Relaxed point defects in Y4C5 (Pbam)

Each is one defect in a periodic cell, named by the atoms that it adds and removes. Nearby atoms may have rearranged, and its site needn't be the most stable one. Unless it was free, the lattice is the bulk crystal's, which may come from another functional.

P in place of one C atom (C39PY32), relaxed in r2SCAN:
72
Lattice="-6.5918 0 7.3465 0 0 -14.6931 0 -11.9634 0" pbc="T T T"
C -0.778 -7.812 -12.857
C -0.902 -9.136 -12.817
Y -1.636 -11.44 -12.715
Y -2.58 -8.317 -11.018
Y -0.709 -2.347 -11.007
Y -1.531 -11.446 -9.154
C -3.768 -10.072 -9.185
C -0.867 -9.115 -9.178
C -4.234 -8.832 -9.183
C -0.776 -7.791 -9.184
Y -1.744 -5.466 -9.183
C -2.414 -3.14 -9.191
C -2.482 -1.812 -9.186
Y -5.897 -9.413 -7.345
Y -2.569 -8.312 -7.345
C -3.39 -5.95 -7.345
Y -3.987 -3.621 -7.345
Y -0.713 -2.35 -7.345
P -6.473 0 -7.345
Y -1.53 -11.445 -5.536
C -3.768 -10.072 -5.505
C -0.867 -9.114 -5.513
C -4.234 -8.832 -5.507
C -0.776 -7.79 -5.506
Y -4.949 -6.504 -5.503
Y -1.744 -5.466 -5.508
C -6.111 -4.107 -5.495
C -2.415 -3.139 -5.499
C -5.616 -2.879 -5.48
C -2.482 -1.811 -5.505
Y -4.808 -0.575 -5.338
Y -5.871 -9.629 -3.665
Y -2.58 -8.317 -3.672
C -3.391 -5.969 -3.672
Y -4 -3.654 -3.657
Y -0.709 -2.346 -3.683
C -6.481 -11.954 -3.641
Y -1.636 -11.44 -1.975
C -0.902 -9.136 -1.873
C -3.793 -10.071 -1.841
C -4.25 -8.828 -1.84
C -0.778 -7.812 -1.833
Y -4.962 -6.521 -1.836
Y -1.746 -5.485 -1.833
C -6.112 -4.103 -1.835
C -2.422 -3.156 -1.831
C -5.649 -2.864 -1.828
C -2.535 -1.832 -1.838
Y -4.935 -0.546 -1.804
C -6.487 -11.945 0.001
Y -5.871 -9.617 0.001
Y -2.603 -8.337 0.001
C -3.403 -5.983 0.001
Y -4.019 -3.662 0.001
Y -0.721 -2.517 0.001
C -3.793 -10.071 1.844
C -4.25 -8.828 1.843
Y -4.962 -6.521 1.838
Y -1.746 -5.485 1.836
C -6.112 -4.103 1.837
C -2.422 -3.156 1.834
C -5.649 -2.864 1.83
C -2.535 -1.832 1.84
Y -4.935 -0.546 1.807
C -6.481 -11.954 3.643
Y -5.871 -9.629 3.668
C -3.391 -5.969 3.674
Y -4 -3.654 3.659
Y -4.808 -0.575 5.34
Y -4.949 -6.503 5.506
C -6.11 -4.107 5.498
C -5.616 -2.878 5.482
